Relaxed structures from a DFT study of Al(N(CH3)2)2Cl adsorbed on Al/Ni-terminated NiAl(110)

They can include metastable forms and reference structures, such as a clean host or a free molecule. Learned potentials proposed many of the starting structures, and made any amorphous part.

A slab (Al33C4ClH12N2Ni32), relaxed in rev-vdW-DF2 with the first 32 atoms held:
84
Lattice="9.9787 0 0 -3.3262 9.408 0 0 0 22.5" pbc="T T F"
Ni 0 0 6
Al 2.495 0 6
Ni 4.989 0 6
Al 7.484 0 6
Al -0.832 2.352 6
Ni 1.663 2.352 6
Al 4.158 2.352 6
Ni 6.652 2.352 6
Ni -1.663 4.704 6
Al 0.832 4.704 6
Ni 3.326 4.704 6
Al 5.821 4.704 6
Al -2.495 7.056 6
Ni 0 7.056 6
Al 2.495 7.056 6
Ni 4.989 7.056 6
Al 0.832 1.176 8.037
Ni 3.326 1.176 8.037
Al 5.821 1.176 8.037
Ni 8.316 1.176 8.037
Ni 0 3.528 8.037
Al 2.495 3.528 8.037
Ni 4.989 3.528 8.037
Al 7.484 3.528 8.037
Al -0.832 5.88 8.037
Ni 1.663 5.88 8.037
Al 4.158 5.88 8.037
Ni 6.653 5.88 8.037
Ni -1.663 8.232 8.037
Al 0.832 8.232 8.037
Ni 3.326 8.232 8.037
Al 5.821 8.232 8.037
Ni 4.994 0.005 10.028
Al 9.141 2.343 10.036
Ni 6.647 2.353 10.021
Al 5.817 4.706 10.046
Al 2.504 7.069 10.033
Ni 4.993 7.062 10.028
Ni -3.323 9.403 10.022
Al -0.829 9.405 10.046
Al 7.488 0.005 10.052
Ni 1.677 2.37 10.056
Al 4.155 2.353 10.054
Ni -1.65 4.723 10.056
Al 0.828 4.699 10.052
Ni 3.299 4.688 10.066
Ni -0.006 7.025 10.066
Al -2.492 7.054 10.055
Ni -0.008 3.515 11.93
Ni 3.33 1.182 11.97
Ni 8.318 1.179 11.975
Ni 4.974 3.526 11.959
Ni 1.666 5.885 11.955
Ni 6.657 5.885 11.969
Ni -1.659 8.217 11.96
Ni 3.341 8.253 11.967
Al 0.833 1.163 12.116
Al 7.471 3.524 12.115
Al 4.155 5.887 12.113
Al 0.838 8.232 12.114
Al 5.819 1.184 12.169
Al 5.83 8.233 12.168
Al 2.487 3.519 12.496
Al -0.838 5.868 12.495
Al 1.428 5.55 14.279
N 2.294 3.788 14.528
N -0.523 5.769 14.527
H 0.57 2.545 14.703
H -1.104 3.725 14.693
H 4.224 4.684 14.764
H -0.34 7.888 14.77
H 4.159 2.933 15.093
H -1.963 7.228 15.098
H 2.1 1.771 15.182
C 1.531 2.718 15.208
C 3.612 3.885 15.207
C -1.269 4.684 15.202
H 7.625 4.896 15.177
C -0.882 7.039 15.211
Cl 2.335 6.843 15.768
H 1.342 2.98 16.264
H 3.48 4.109 16.278
H -0.958 4.592 16.258
H -0.626 6.988 16.281

A slab (Al33C4ClH12N2Ni32), relaxed in rev-vdW-DF2 with the first 32 atoms held:
84
Lattice="9.9787 0 0 -3.3262 9.408 0 0 0 22.5" pbc="T T F"
Ni 0 0 6
Al 2.495 0 6
Ni 4.989 0 6
Al 7.484 0 6
Al -0.832 2.352 6
Ni 1.663 2.352 6
Al 4.158 2.352 6
Ni 6.652 2.352 6
Ni -1.663 4.704 6
Al 0.832 4.704 6
Ni 3.326 4.704 6
Al 5.821 4.704 6
Al -2.495 7.056 6
Ni 0 7.056 6
Al 2.495 7.056 6
Ni 4.989 7.056 6
Al 0.832 1.176 8.037
Ni 3.326 1.176 8.037
Al 5.821 1.176 8.037
Ni 8.316 1.176 8.037
Ni 0 3.528 8.037
Al 2.495 3.528 8.037
Ni 4.989 3.528 8.037
Al 7.484 3.528 8.037
Al -0.832 5.88 8.037
Ni 1.663 5.88 8.037
Al 4.158 5.88 8.037
Ni 6.653 5.88 8.037
Ni -1.663 8.232 8.037
Al 0.832 8.232 8.037
Ni 3.326 8.232 8.037
Al 5.821 8.232 8.037
Ni 4.985 0 10.023
Al 7.486 0.01 10.031
Al 9.138 2.347 10.032
Ni 6.641 2.36 10.014
Ni -1.665 4.708 10.023
Ni 0.021 7.041 10.046
Al -2.49 7.06 10.036
Ni -3.321 9.404 10.001
Al -0.833 9.402 10.036
Ni 1.673 2.38 10.075
Al 4.149 2.354 10.056
Al 0.836 4.7 10.061
Ni 3.319 4.709 10.122
Al 5.816 4.712 10.055
Ni 4.966 7.037 10.075
Al 2.5 7.053 10.061
Ni -0.054 3.507 11.936
Ni 3.327 8.291 11.935
Ni 3.315 1.139 11.952
Ni 8.3 1.187 11.958
Ni 4.963 3.548 11.957
Ni 1.658 5.883 12.017
Ni 6.683 5.902 11.953
Ni -1.652 8.224 11.964
Al 0.812 1.144 12.104
Al 5.803 1.206 12.139
Al 7.451 3.535 12.139
Al 5.844 8.261 12.104
Al -0.819 5.878 12.162
Al 0.838 8.221 12.162
Al 2.457 3.46 12.41
Al 4.208 5.939 12.411
Al 2.198 5.5 14.331
H 0.068 3.627 14.428
H 3.244 8.136 14.425
N 2.209 3.546 14.453
N 4.042 6.148 14.454
H 0.752 2.023 14.808
H 4.218 2.907 14.768
H 5.322 4.473 14.774
H 4.984 8.034 14.807
C 0.885 3.11 14.96
C 4.006 7.542 14.958
H 2.983 1.714 15.187
C 3.227 2.79 15.219
C 5.097 5.447 15.222
H 6.028 6.04 15.19
H 0.796 3.331 16.037
Cl 1.046 6.312 15.965
H 3.766 7.553 16.035
H 3.254 3.112 16.274
H 4.801 5.315 16.277
